Relaxed point defects in BeZnSi2As4 (I-4)

Each is one defect in a periodic cell, named by the atoms that it adds and removes. Nearby atoms may have rearranged, and its site needn't be the most stable one. Unless it was free, the lattice is the bulk crystal's, which may come from another functional.

Lu in place of one Si atom (As24Be6LuSi11Zn6, charge +1, atomic moments summing to 1.2 μB), relaxed in r2SCAN:
48
Lattice="2.7319 -8.1958 -5.4053 2.7319 8.1958 -5.4053 8.1958 -2.7319 5.4053" pbc="T T T"
Zn 5.501 -2.727 -8.182
As 3.721 -1.637 -6.965
As 7.032 1.467 -6.767
As 6.874 -4.041 -6.685
As 9.466 -1.385 -6.713
As 4.045 4.105 -6.69
Si 5.455 -5.451 -5.418
Be 8.171 -2.734 -5.438
Be 13.641 -2.72 -5.399
Lu 5.425 -0.214 -5.406
Si 10.89 -0.037 -5.405
Be 8.22 2.729 -5.36
Be 2.743 2.803 -5.381
As 6.89 -6.886 -4.175
As 9.487 -4.042 -4.17
As 4.094 -4.016 -4.116
As 12.289 -1.438 -4.099
As 9.567 1.416 -4.083
As 6.845 4.047 -4.106
As 4.121 6.933 -4.122
As 3.995 1.593 -4.027
As 7.087 -1.63 -3.86
Si 10.837 -2.727 -2.778
Si 5.51 -8.126 -2.744
Zn 2.739 -5.455 -2.703
Zn 8.18 -5.463 -2.714
Zn 2.74 0.028 -2.694
Si 5.438 2.793 -2.692
Si 5.51 -2.8 -2.647
Zn 8.271 0.027 -2.615
As 9.57 -6.875 -1.306
As 4.204 -1.349 -1.311
As 1.28 1.351 -1.271
As 6.762 1.381 -1.316
As 9.641 4.125 -1.298
As 6.794 -4.166 -1.218
As 9.7 -1.364 -1.217
Be 10.831 -5.524 -0.014
Si 2.756 -2.709 -0.013
Si 8.219 -2.734 0.011
Be 5.498 0.015 -0.035
Si 8.181 2.764 -0.033
As 9.59 -4.162 1.311
As 6.824 -1.298 1.277
As 9.524 1.32 1.278
Si 8.212 -5.458 2.707
Zn 5.469 -2.717 2.694
Si 8.189 -0.012 2.701

Lu in place of one Si atom (As24Be6LuSi11Zn6, charge -1), loosely relaxed in r2SCAN:
48
Lattice="2.7319 -8.1958 -5.4053 2.7319 8.1958 -5.4053 8.1958 -2.7319 5.4053" pbc="T T T"
Be 5.462 -0.005 -10.805
Zn 5.525 -2.777 -8.103
Si 8.18 -0.001 -8.105
Zn 5.402 2.733 -8.068
As 4.018 -1.437 -6.783
As 9.455 -1.394 -6.691
As 6.877 1.365 -6.721
As 3.988 4.133 -6.715
As 6.779 -3.964 -6.455
Si 5.403 -0.042 -5.488
Si 10.902 -0.002 -5.42
Si 5.395 -5.41 -5.323
Be 8.162 -2.671 -5.297
As 3.97 1.352 -4.358
As 6.935 4.165 -4.341
As 9.531 1.47 -4.155
As 6.811 -6.892 -4.103
As 9.597 -4.04 -4.132
As 6.796 -1.353 -4.093
As 12.285 -1.431 -4.116
As 4.098 6.883 -4.122
As 4.002 -4.009 -4.039
Zn 8.224 -5.46 -2.753
Zn 2.718 0.058 -2.78
Si 5.442 -2.682 -2.711
Si 10.918 -2.742 -2.704
Zn 8.158 0.07 -2.73
Lu 5.46 2.732 -2.68
Zn 8.155 5.427 -2.688
As 6.794 -4.082 -1.386
As 9.572 -1.346 -1.391
As 4.171 -1.248 -1.353
As 9.619 -6.821 -1.303
As 1.31 1.359 -1.269
As 9.619 4.099 -1.29
As 6.912 1.242 -1.075
Be 5.503 -5.412 -0.106
Si 2.761 -2.654 -0.09
Be 10.854 -0.023 -0.102
Be 10.913 -5.458 -0.005
Si 8.174 -2.708 -0.034
Be 5.494 -0.037 0.086
Si 8.283 2.679 0.067
As 9.546 -4.141 1.257
As 9.65 1.246 1.345
As 6.826 -1.343 1.364
Si 8.179 -5.435 2.671
Si 8.214 -0.01 2.729

Lu in place of one Si atom (As24Be6LuSi11Zn6, atomic moments summing to 0.6 μB), relaxed in r2SCAN:
48
Lattice="2.7319 -8.1958 -5.4053 2.7319 8.1958 -5.4053 8.1958 -2.7319 5.4053" pbc="T T T"
Zn 5.541 -2.779 -8.111
Si 8.173 -0.004 -8.109
Zn 5.406 2.732 -8.091
As 4.01 -1.442 -6.795
As 9.456 -1.391 -6.696
As 6.866 1.368 -6.73
As 3.987 4.132 -6.732
As 6.808 -3.992 -6.489
Si 5.385 -0.037 -5.511
Si 5.398 -5.411 -5.336
Be 8.163 -2.669 -5.325
As 3.922 1.35 -4.388
As 6.899 4.125 -4.298
As 9.536 1.473 -4.175
As 6.803 -6.886 -4.094
As 4.001 -4.004 -4.057
As 9.574 -4.034 -4.143
As 6.772 -1.354 -4.112
As 12.289 -1.428 -4.135
As 4.087 6.887 -4.126
Zn 8.22 -5.459 -2.751
Zn 2.717 0.043 -2.78
Zn 8.163 0.067 -2.781
Si 5.433 -2.688 -2.72
Si 10.926 -2.746 -2.739
Lu 5.484 2.583 -2.664
Zn 8.136 5.423 -2.697
As 6.777 -4.089 -1.387
As 9.575 -1.347 -1.408
As 9.623 -6.82 -1.318
As 4.158 -1.274 -1.341
As 1.316 1.354 -1.277
As 9.631 4.108 -1.301
As 6.991 1.148 -0.996
Be 5.477 -5.412 -0.105
Si 2.743 -2.677 -0.071
Si 8.169 -2.713 -0.057
Be 10.837 0.008 -0.141
Si 8.177 -8.196 -0.032
Be 10.916 -5.463 -0.026
Be 5.446 -0.047 0.093
Si 8.298 2.71 0.08
As 9.55 -4.143 1.241
As 9.669 1.246 1.344
As 6.834 -1.357 1.359
Si 8.18 -5.434 2.651
Si 8.222 -0.008 2.717
Be 8.199 -2.731 5.397
